Relaxed crystal structures

Os3Ir (Fm-3m), relaxed in r2SCAN:
{"group": "Fm-3m", "cell": {"a": 6.155}, "sites": [["Os", "4a", 0, 0, 0], ["Os", "8c", 0.25, 0.25, 0.25], ["Ir", "4b", 0.5, 0.5, 0.5]]}

Fe (Im-3m), relaxed in r2SCAN:
{"group": "Im-3m", "cell": {"a": 2.866}, "sites": [["Fe", "2a", 0, 0, 0]]}

Ru3Ir (Fm-3m), relaxed in r2SCAN:
{"group": "Fm-3m", "cell": {"a": 6.155}, "sites": [["Ru", "4a", 0, 0, 0], ["Ru", "8c", 0.25, 0.25, 0.25], ["Ir", "4b", 0.5, 0.5, 0.5]]}
